Relaxed surfaces of VN4Si2 (P63/mmc)

Miller indices refer to the conventional cell with roughly a = 2.9 Å, c = 19.7 Å. A slab's termination, or an adsorbate's site, needn't be the most stable one. Unless it was free, the lattice is the bulk crystal's, which may come from another functional.

A (0001) slab (8 N, 4 Si and 2 V atoms, net moment 2 μB), relaxed in r2SCAN:
14
Lattice="2.8698 0 0 -1.4349 2.4853 0 0 0 31.3362" pbc="T T F"
N 0 1.657 7.28
Si 1.435 0.828 7.789
N 1.435 0.828 9.528
V 0 0 10.69
N 1.435 0.828 11.852
Si 1.435 0.828 13.592
N 0 1.657 14.099
N 1.435 0.828 17.237
Si 0 1.657 17.745
N 0 1.657 19.484
V 0 0 20.646
N 0 1.657 21.808
Si 0 1.657 23.547
N 1.435 0.828 24.056
